Relaxed structures: P-4m2 AlGaAs2(112) [zincblende (110)] on F-43m ErNiSb(110)

2 cells of AlGaAs2(112) on 3 of ErNiSb(110), with [11-1] along [1-1-2]; the film is strained by −4.2% and −4.4% in the plane and +2.8% along its normal. The learned potential PET-MAD placed the film on the substrate, for up to three pairs of terminations. DFT then relaxed up to 6 Å on each side of the interface, with the rest of the substrate held and the rest of the film rigid, and the same atoms of each slab alone.

The interface (22 Al, 44 As, 30 Er, 22 Ga, 30 Ni and 30 Sb atoms), relaxed in r2SCAN+rVV10:
178
Lattice="4.4206 6.2516 0 -8.8411 6.2516 0 0 0 57.6" pbc="T T F"
Sb -6.631 6.313 7.125
Sb -2.211 6.313 7.125
Sb 2.21 6.313 7.125
Er -2.213 3.178 7.181
Er 2.207 3.178 7.181
Er -2.213 9.43 7.181
Ni -0.004 1.495 7.377
Ni -4.424 7.746 7.377
Ni -0.004 7.746 7.377
Sb -4.423 3.139 9.427
Sb -0.002 3.139 9.427
Ni -2.211 4.662 9.446
Ni 2.21 4.663 9.446
Sb -4.423 9.39 9.427
Ni -2.211 10.914 9.446
Er 0 0.001 9.451
Er -4.42 6.253 9.451
Er 0 6.253 9.451
Ni 0 1.563 11.691
Er -2.21 3.126 11.691
Er 2.21 3.126 11.691
Sb -6.631 6.252 11.691
Sb -2.21 6.252 11.691
Sb 2.21 6.252 11.691
Ni -4.421 7.814 11.691
Ni 0 7.815 11.691
Er -2.21 9.377 11.691
Er 0 0 13.901
Sb -4.421 3.126 13.901
Sb 0 3.126 13.901
Ni -6.631 4.689 13.901
Ni -2.21 4.689 13.901
Ni 2.21 4.689 13.901
Er -4.421 6.252 13.901
Er 0 6.252 13.901
Sb -4.421 9.377 13.901
Ni 0 1.563 16.111
Er -2.21 3.126 16.111
Er 2.21 3.126 16.111
Sb -6.631 6.252 16.111
Sb -2.21 6.252 16.111
Sb 2.21 6.252 16.111
Ni -4.421 7.814 16.111
Ni 0 7.815 16.111
Er -2.21 9.377 16.111
Er 0 0 18.322
Sb -4.421 3.126 18.322
Sb 0 3.126 18.322
Ni -6.631 4.689 18.322
Ni -2.21 4.689 18.322
Ni 2.21 4.689 18.322
Er -4.421 6.252 18.322
Er 0 6.252 18.322
Sb -4.421 9.377 18.322
Ni 0 1.563 20.532
Er -2.21 3.126 20.532
Er 2.21 3.126 20.532
Sb -6.631 6.252 20.532
Sb -2.21 6.252 20.532
Sb 2.21 6.252 20.532
Ni -4.421 7.814 20.532
Ni 0 7.815 20.532
Er -2.21 9.377 20.532
Sb 0.005 3.13 22.712
Ni -2.211 4.704 22.717
Ni 2.214 4.7 22.726
Er -0.006 6.26 22.745
Er 4.412 6.254 22.747
Ni -2.204 10.928 22.75
Er -4.402 6.263 22.755
Sb -4.382 9.383 22.761
Sb -0.037 9.377 22.755
Er -2.197 3.105 24.845
Sb -6.621 6.302 24.913
Er -6.623 9.382 24.881
Ni -0.015 1.579 24.966
Sb 2.159 6.248 24.979
Sb -2.177 6.266 24.991
Ni -4.368 7.838 24.987
Ni -0.018 7.801 24.99
Er -2.213 9.453 25.104
Sb -4.25 3.131 27.044
Sb -0.038 3.237 27.025
Ni 2.11 4.679 27.043
Ni -2.133 4.705 27.076
Er -4.408 12.437 27.123
Er -4.429 6.194 27.219
Sb -4.563 9.314 27.197
Er -0.026 6.331 27.396
Ni -2.3 10.315 28.22
As 2.489 5.215 29.346
Al -2.378 5.453 29.315
As 0.437 1.715 29.371
As -2.325 7.974 29.478
Al -6.218 9.04 29.469
As -4.9 4.939 29.704
Ga -0.054 8.793 29.689
Ga -3.771 11.547 29.696
Ga -0.803 2.53 31.443
As -1.043 4.93 31.394
Al 1.268 5.699 31.442
As 1.309 8.079 31.568
As -5.424 8.156 31.654
Al -3.082 8.671 31.685
Ga -5.481 5.781 31.859
As -3.23 11.075 31.945
As 0.094 1.85 33.639
As 2.189 4.986 33.628
Ga -1.944 5.621 33.617
As -4.235 4.94 33.73
As -2.016 8.007 33.733
Al 0.236 8.804 33.66
Ga -6.478 8.86 33.712
Al -4.399 11.977 33.801
Al -0.927 2.559 35.75
As -0.985 4.938 35.748
Al -5.348 5.685 35.75
As -5.405 8.064 35.748
Ga 1.276 5.696 35.753
As 1.228 8.079 35.755
Ga -3.145 8.821 35.753
As -3.193 11.205 35.755
As 0.118 1.821 37.813
As -4.302 4.947 37.813
As 2.326 4.932 37.807
Al -2.037 5.679 37.808
As -2.094 8.058 37.807
Al -6.457 8.805 37.808
Ga 0.167 8.816 37.812
Ga -4.254 11.941 37.812
Ga -0.942 2.558 39.87
As -0.991 4.941 39.871
Ga -5.363 5.684 39.87
Al 1.275 5.673 39.866
As -5.412 8.067 39.871
As 1.217 8.052 39.865
Al -3.146 8.799 39.866
As -3.203 11.178 39.865
As 0.108 1.795 41.923
As -4.313 4.921 41.923
As 2.32 4.936 41.93
Ga -2.052 5.678 41.928
As -2.1 8.062 41.93
Ga -6.472 8.804 41.928
Al 0.166 8.793 41.924
Al -4.255 11.919 41.924
Al -0.944 2.536 43.983
As -1.001 4.915 43.981
Al -5.364 5.662 43.983
Ga 1.26 5.673 43.986
As -5.422 8.041 43.981
As 1.211 8.056 43.988
Ga -3.161 8.798 43.986
As -3.209 11.182 43.988
Al -2.059 5.68 46.01
Al -6.479 8.806 46.01
Ga 0.131 8.812 46.01
Ga -4.29 11.938 46.01
As 0.089 1.825 46.062
As 2.282 4.939 46.072
As -4.332 4.95 46.062
As -2.139 8.065 46.072
As -0.991 4.929 48.051
As -5.411 8.055 48.051
As 1.195 8.051 48.056
As -3.225 11.177 48.056
Ga -0.948 2.531 48.194
Ga -5.368 5.657 48.194
Al 1.285 5.666 48.215
Al -3.135 8.792 48.215
Ga -2.418 5.917 49.701
Ga -6.839 9.043 49.701
Al -0.2 9.061 49.725
Al -4.62 12.187 49.725
As -0.085 1.943 50.434
As 2.137 5.045 50.432
As -4.505 5.069 50.434
As -2.283 8.171 50.432

The strained slab of P-4m2 AlGaAs2(112) [zincblende (110)] alone (22 Al, 44 As and 22 Ga atoms), relaxed in r2SCAN+rVV10:
88
Lattice="4.4206 6.2516 0 -8.8411 6.2516 0 0 0 34.56" pbc="T T F"
As -0.065 1.955 6.695
As -4.486 5.081 6.695
As 2.164 5.073 6.7
As -2.256 8.199 6.7
Al -2.39 5.937 7.417
Al -6.811 9.063 7.417
Ga -0.168 9.075 7.422
Ga -4.589 12.2 7.422
Ga -0.91 2.566 8.941
Ga -5.331 5.692 8.941
Al 1.302 5.675 8.924
Al -3.119 8.801 8.923
As -0.983 4.96 9.088
As -5.404 8.086 9.088
As 1.232 8.07 9.085
As -3.189 11.196 9.085
As 0.096 1.839 11.071
As -4.324 4.965 11.071
As 2.307 4.983 11.07
Ga -2.054 5.718 11.14
As -2.114 8.109 11.07
Ga -6.475 8.843 11.14
Al 0.166 8.828 11.133
Al -4.255 11.954 11.133
Al -0.922 2.573 13.164
As -0.98 4.951 13.163
Al -5.343 5.698 13.164
Ga 1.281 5.709 13.167
As -5.401 8.077 13.163
As 1.232 8.092 13.169
Ga -3.14 8.835 13.167
As -3.188 11.218 13.169
As 0.123 1.835 15.227
As 2.331 4.946 15.221
As -4.297 4.961 15.227
Al -2.032 5.693 15.222
As -2.089 8.072 15.221
Al -6.452 8.819 15.222
Ga 0.172 8.829 15.226
Ga -4.249 11.955 15.226
Ga -0.938 2.572 17.284
As -0.986 4.955 17.285
Ga -5.358 5.698 17.284
Al 1.28 5.687 17.28
As -5.407 8.081 17.285
As 1.222 8.066 17.279
Al -3.141 8.813 17.28
As -3.198 11.192 17.279
As 0.113 1.808 19.337
As -4.308 4.934 19.337
As 2.325 4.949 19.344
Ga -2.047 5.692 19.342
As -2.095 8.075 19.344
Ga -6.467 8.818 19.342
Al 0.17 8.807 19.338
Al -4.25 11.933 19.338
Al -0.939 2.55 21.397
As -0.996 4.928 21.395
Al -5.359 5.676 21.397
Ga 1.264 5.686 21.4
As -5.417 8.054 21.395
As 1.216 8.069 21.402
Ga -3.156 8.812 21.4
As -3.204 11.195 21.402
Al -2.054 5.694 23.424
Al -6.475 8.819 23.424
Ga 0.136 8.826 23.424
Ga -4.285 11.951 23.424
As 0.094 1.838 23.476
As -4.327 4.964 23.476
As 2.286 4.952 23.486
As -2.134 8.078 23.486
As -0.986 4.942 25.465
As -5.406 8.068 25.465
As 1.2 8.065 25.47
As -3.22 11.191 25.47
Ga -0.943 2.545 25.608
Ga -5.363 5.671 25.608
Al 1.29 5.68 25.629
Al -3.13 8.805 25.629
Ga -2.413 5.931 27.115
Ga -6.834 9.056 27.115
Al -0.195 9.075 27.139
Al -4.616 12.2 27.139
As -0.08 1.957 27.848
As -4.5 5.082 27.848
As 2.142 5.059 27.846
As -2.278 8.185 27.846
